Relaxed structures: Fm-3m Pt(111) on Pm-3m TmMg(100)

15 cells of Pt(111) on 7 of TmMg(100), with [01-1] along [012]; the film is strained by +0.5% and −3.3% in the plane and +2.1% along its normal. The learned potential PET-MAD placed the film on the substrate, for up to three pairs of terminations. DFT then relaxed up to 6 Å on each side of the interface, with the rest of the substrate held and the rest of the film rigid, and the same atoms of each slab alone.

The interface (Mg28Pt90Tm28), relaxed in r2SCAN+rVV10:
146
Lattice="3.7361 7.4722 0 -11.2083 3.7361 0 0 0 40.96" pbc="T T F"
Mg -5.604 1.868 6.66
Mg -1.868 1.868 6.66
Mg -9.34 5.604 6.66
Mg -5.604 5.604 6.66
Mg -1.868 5.604 6.66
Mg 1.868 5.604 6.66
Mg -5.604 9.341 6.66
Tm -0.002 0 8.655
Tm -7.474 3.736 8.655
Tm -3.738 3.736 8.655
Tm -0.002 3.736 8.655
Tm -7.474 7.473 8.655
Tm -3.738 7.472 8.655
Tm -0.002 7.473 8.655
Mg -5.603 1.868 10.604
Mg -1.867 1.868 10.604
Mg -9.339 5.604 10.604
Mg -5.603 5.604 10.604
Mg -1.867 5.604 10.604
Mg 1.87 5.604 10.604
Mg -5.603 9.34 10.604
Tm 0 0 12.514
Tm -7.472 3.736 12.514
Tm -3.736 3.736 12.514
Tm 0 3.736 12.514
Tm -7.472 7.472 12.514
Tm -3.736 7.472 12.514
Tm 0 7.472 12.514
Mg -5.604 1.868 14.382
Mg -1.868 1.868 14.382
Mg -9.34 5.604 14.382
Mg -5.604 5.604 14.382
Mg -1.868 5.604 14.382
Mg 1.868 5.604 14.382
Mg -5.604 9.34 14.382
Tm -0.032 3.741 16.221
Tm -3.767 3.753 16.246
Tm -0.007 0.003 16.268
Tm -7.455 3.767 16.291
Tm -7.421 7.45 16.259
Tm -3.712 7.473 16.258
Tm 0.013 7.453 16.264
Mg -5.564 1.878 18.108
Mg -1.892 1.907 18.112
Mg 1.883 5.516 18.052
Mg -1.89 5.556 18.129
Mg -9.375 5.663 18.061
Mg -5.581 9.329 18.127
Mg -5.497 5.695 18.398
Tm -7.502 3.871 20.145
Tm 0.05 7.323 20.148
Tm -7.49 11.168 20.131
Tm -3.593 7.616 20.337
Tm -3.711 3.749 20.378
Tm 0.067 3.664 20.383
Tm -7.509 7.511 20.38
Pt -5.503 5.688 21.106
Pt -5.514 10.072 21.987
Pt -2.204 0.897 22.102
Pt -2.635 5.625 22.207
Pt -6.48 2.848 22.349
Pt 2.941 6.049 22.253
Pt -1.34 8.085 22.285
Pt 0.523 1.225 22.354
Pt 0.19 5.811 22.366
Pt 1.755 3.633 22.495
Pt -7.944 5.149 22.49
Pt -1.187 3.384 22.632
Pt -3.84 2.991 22.83
Pt -6.706 7.63 22.853
Pt -4.063 7.869 22.853
Pt -9.32 4.247 24.749
Pt 0.17 7.494 24.719
Pt 2.881 7.739 24.688
Pt -6.524 4.493 24.763
Pt -3.799 4.772 24.819
Pt -1.076 5.013 24.835
Pt 1.666 5.256 24.819
Pt 0.388 2.74 24.892
Pt -2.56 7.219 24.914
Pt -6.802 9.296 24.899
Pt -4.09 9.54 24.906
Pt -5.14 2.2 24.977
Pt -2.346 2.458 25.004
Pt -8.09 6.699 24.969
Pt -5.338 6.92 25.032
Pt 1.607 6.849 27.106
Pt -6.881 10.842 27.148
Pt -3.649 1.586 27.233
Pt -0.897 1.841 27.207
Pt -7.885 3.615 27.167
Pt -5.127 3.861 27.163
Pt -2.367 4.106 27.205
Pt 0.367 4.356 27.192
Pt -9.386 5.831 27.197
Pt -6.641 6.07 27.235
Pt -3.872 6.323 27.222
Pt -1.118 6.588 27.153
Pt -8.118 8.348 27.203
Pt -5.384 8.597 27.223
Pt -2.657 8.829 27.24
Pt -2.216 0.971 29.484
Pt 0.523 1.22 29.484
Pt -6.451 2.963 29.484
Pt -3.711 3.212 29.484
Pt -0.971 3.462 29.484
Pt 1.769 3.711 29.484
Pt -7.945 5.205 29.484
Pt -5.205 5.454 29.484
Pt -2.465 5.703 29.484
Pt 0.274 5.952 29.484
Pt 3.014 6.201 29.484
Pt -6.7 7.696 29.484
Pt -3.96 7.945 29.484
Pt -1.22 8.194 29.484
Pt -5.454 10.187 29.484
Pt -0.802 0.304 31.781
Pt -5.037 2.296 31.781
Pt -2.297 2.545 31.781
Pt 0.443 2.794 31.781
Pt -9.271 4.289 31.781
Pt -6.531 4.538 31.781
Pt -3.791 4.787 31.781
Pt -1.052 5.036 31.781
Pt 1.688 5.285 31.781
Pt -8.026 6.78 31.781
Pt -5.286 7.029 31.781
Pt -2.546 7.278 31.781
Pt 0.194 7.527 31.781
Pt -6.78 9.27 31.781
Pt -4.04 9.519 31.781
Pt -3.629 1.631 34.119
Pt -0.889 1.88 34.119
Pt -7.863 3.623 34.119
Pt -5.123 3.872 34.119
Pt -2.383 4.121 34.119
Pt 0.356 4.37 34.119
Pt -9.357 5.865 34.119
Pt -6.618 6.114 34.119
Pt -3.878 6.363 34.119
Pt -1.138 6.612 34.119
Pt 1.602 6.861 34.119
Pt -8.112 8.356 34.119
Pt -5.372 8.605 34.119
Pt -2.633 8.854 34.119
Pt -6.867 10.846 34.119

The strained slab of Fm-3m Pt(111) alone (Pt90), relaxed in r2SCAN+rVV10:
90
Lattice="3.7361 7.4722 0 -11.2083 3.7361 0 0 0 25.6" pbc="T T F"
Pt -2.179 0.955 7.055
Pt 0.561 1.204 7.055
Pt -6.413 2.947 7.055
Pt -3.673 3.196 7.055
Pt -0.934 3.445 7.055
Pt 1.806 3.694 7.055
Pt -7.907 5.189 7.055
Pt -5.168 5.438 7.055
Pt -2.428 5.687 7.055
Pt 0.312 5.936 7.055
Pt 3.052 6.185 7.055
Pt -6.662 7.679 7.055
Pt -3.922 7.928 7.055
Pt -1.183 8.178 7.055
Pt -5.417 10.17 7.055
Pt -0.77 0.286 9.379
Pt -5.005 2.279 9.379
Pt -2.265 2.528 9.379
Pt 0.475 2.777 9.379
Pt -9.239 4.272 9.379
Pt -6.499 4.521 9.379
Pt -3.759 4.77 9.379
Pt -1.02 5.019 9.379
Pt 1.72 5.268 9.379
Pt -7.994 6.762 9.379
Pt -5.254 7.011 9.379
Pt -2.514 7.261 9.379
Pt 0.226 7.51 9.379
Pt -6.748 9.253 9.379
Pt -4.008 9.502 9.379
Pt -3.595 1.619 11.663
Pt -0.855 1.868 11.663
Pt -7.829 3.611 11.663
Pt -5.089 3.86 11.663
Pt -2.349 4.109 11.663
Pt 0.39 4.358 11.663
Pt -9.323 5.853 11.663
Pt -6.584 6.102 11.663
Pt -3.844 6.351 11.663
Pt -1.104 6.6 11.663
Pt 1.636 6.849 11.663
Pt -8.078 8.344 11.663
Pt -5.338 8.592 11.663
Pt -2.598 8.842 11.663
Pt -6.833 10.834 11.663
Pt -2.203 0.963 13.947
Pt 0.537 1.212 13.947
Pt -6.437 2.955 13.947
Pt -3.697 3.204 13.947
Pt -0.958 3.453 13.947
Pt 1.782 3.703 13.947
Pt -7.932 5.197 13.947
Pt -5.192 5.446 13.947
Pt -2.452 5.695 13.947
Pt 0.288 5.944 13.947
Pt 3.028 6.193 13.947
Pt -6.686 7.688 13.947
Pt -3.946 7.937 13.947
Pt -1.207 8.186 13.947
Pt -5.441 10.178 13.947
Pt -0.789 0.296 16.245
Pt -5.023 2.288 16.245
Pt -2.284 2.537 16.245
Pt 0.456 2.786 16.245
Pt -9.258 4.281 16.245
Pt -6.518 4.53 16.245
Pt -3.778 4.779 16.245
Pt -1.038 5.028 16.245
Pt 1.702 5.277 16.245
Pt -8.012 6.771 16.245
Pt -5.272 7.02 16.245
Pt -2.533 7.27 16.245
Pt 0.207 7.519 16.245
Pt -6.767 9.262 16.245
Pt -4.027 9.511 16.245
Pt -3.615 1.623 18.583
Pt -0.876 1.872 18.583
Pt -7.85 3.615 18.583
Pt -5.11 3.864 18.583
Pt -2.37 4.113 18.583
Pt 0.37 4.362 18.583
Pt -9.344 5.857 18.583
Pt -6.604 6.106 18.583
Pt -3.864 6.355 18.583
Pt -1.125 6.604 18.583
Pt 1.615 6.853 18.583
Pt -8.099 8.348 18.583
Pt -5.359 8.597 18.583
Pt -2.619 8.846 18.583
Pt -6.853 10.838 18.583

The interface (Mg28Pt90Tm28), relaxed in r2SCAN+rVV10:
146
Lattice="3.7361 7.4722 0 -11.2083 3.7361 0 0 0 40.32" pbc="T T F"
Tm -0.003 0.002 6.596
Tm -7.475 3.739 6.596
Tm -3.739 3.738 6.596
Tm -0.003 3.738 6.596
Tm -7.475 7.475 6.596
Tm -3.739 7.475 6.596
Tm -0.003 7.475 6.596
Mg -5.605 1.872 8.477
Mg -1.869 1.871 8.477
Mg -9.341 5.608 8.477
Mg -5.605 5.608 8.477
Mg -1.869 5.608 8.477
Mg 1.867 5.608 8.477
Mg -5.605 9.344 8.477
Tm -0.006 0.002 10.41
Tm -7.478 3.738 10.41
Tm -3.742 3.738 10.41
Tm -0.006 3.738 10.41
Tm -7.478 7.474 10.41
Tm -3.742 7.474 10.41
Tm -0.006 7.474 10.41
Mg -5.604 1.868 12.352
Mg -1.868 1.868 12.352
Mg -9.34 5.604 12.352
Mg -5.604 5.604 12.352
Mg -1.868 5.604 12.352
Mg 1.868 5.604 12.352
Mg -5.604 9.34 12.352
Tm 0 0 14.22
Tm -7.472 3.736 14.22
Tm -3.736 3.736 14.22
Tm 0 3.736 14.22
Tm -7.472 7.472 14.22
Tm -3.736 7.472 14.22
Tm 0 7.472 14.22
Mg -1.869 1.873 15.902
Mg -1.893 5.699 16.139
Mg 1.888 5.488 16.153
Mg -9.174 5.741 16.217
Mg -2.047 9.208 16.214
Mg -5.555 9.084 16.44
Mg -5.67 5.854 16.455
Tm -0.072 0.076 17.543
Tm -3.678 3.657 17.552
Tm -0.032 7.504 18.037
Tm 0.018 3.694 18.071
Tm -7.492 3.724 18.231
Tm -7.812 6.892 19.713
Tm -3.447 7.982 19.724
Mg -5.122 5.231 19.916
Mg -1.987 5.234 19.905
Mg 1.956 5.938 19.875
Mg -6.131 9.665 19.896
Mg -1.9 1.856 20.046
Mg -4.821 2.361 20.104
Mg -10.191 5.066 20.119
Pt -0.348 7.169 20.624
Pt 0.332 3.995 20.671
Pt -7.515 3.741 20.855
Pt -3.53 6.327 21.886
Pt -7.751 8.547 21.854
Pt -6.322 6.221 21.969
Pt -4.95 8.669 21.951
Pt -8.964 6.057 22.131
Pt -2.288 8.803 22.119
Pt -10.145 3.466 22.177
Pt -4.88 3.931 22.185
Pt -2.017 4.125 22.196
Pt 1.942 6.983 22.214
Pt -3.324 1.73 22.256
Pt -0.505 1.934 22.261
Pt -2.082 5.796 24.299
Pt 0.604 6.02 24.28
Pt -9.047 7.595 24.34
Pt -6.333 7.794 24.323
Pt -6.108 3.017 24.393
Pt -0.535 3.595 24.416
Pt -7.556 5.278 24.354
Pt -4.836 5.559 24.411
Pt -3.612 7.995 24.386
Pt -0.874 8.21 24.441
Pt -7.817 10.029 24.41
Pt -5.026 10.274 24.379
Pt -1.836 1.063 24.519
Pt -3.354 3.307 24.488
Pt -10.262 5.053 24.49
Pt -4.654 2.387 26.738
Pt -1.901 2.665 26.746
Pt 0.848 2.919 26.712
Pt -8.867 4.389 26.724
Pt -6.156 4.626 26.688
Pt -3.406 4.897 26.726
Pt -0.653 5.159 26.666
Pt 2.074 5.388 26.679
Pt -7.631 6.886 26.697
Pt -4.914 7.126 26.704
Pt -2.177 7.36 26.694
Pt 0.573 7.617 26.722
Pt -6.397 9.359 26.69
Pt -3.661 9.608 26.698
Pt -0.403 0.404 26.756
Pt -3.242 1.752 28.999
Pt -0.502 2.001 28.999
Pt -10.216 3.496 28.999
Pt -7.476 3.745 28.999
Pt -4.737 3.994 28.999
Pt -1.997 4.243 28.999
Pt 0.743 4.492 28.999
Pt -8.971 5.986 28.999
Pt -6.231 6.235 28.999
Pt -3.491 6.484 28.999
Pt -0.751 6.734 28.999
Pt 1.988 6.983 28.999
Pt -7.726 8.477 28.999
Pt -4.986 8.726 28.999
Pt -2.246 8.975 28.999
Pt -1.828 1.085 31.297
Pt -6.063 3.078 31.297
Pt -3.323 3.327 31.297
Pt -0.583 3.576 31.297
Pt -10.297 5.07 31.297
Pt -7.557 5.319 31.297
Pt -4.817 5.568 31.297
Pt -2.077 5.817 31.297
Pt 0.662 6.066 31.297
Pt -9.051 7.561 31.297
Pt -6.312 7.81 31.297
Pt -3.572 8.059 31.297
Pt -0.832 8.308 31.297
Pt -7.806 10.051 31.297
Pt -5.066 10.301 31.297
Pt -0.42 0.419 33.635
Pt -4.655 2.412 33.635
Pt -1.915 2.661 33.635
Pt 0.825 2.91 33.635
Pt -8.889 4.404 33.635
Pt -6.149 4.654 33.635
Pt -3.409 4.903 33.635
Pt -0.669 5.152 33.635
Pt 2.07 5.401 33.635
Pt -7.644 6.895 33.635
Pt -4.904 7.144 33.635
Pt -2.164 7.393 33.635
Pt 0.576 7.642 33.635
Pt -6.398 9.386 33.635
Pt -3.658 9.635 33.635
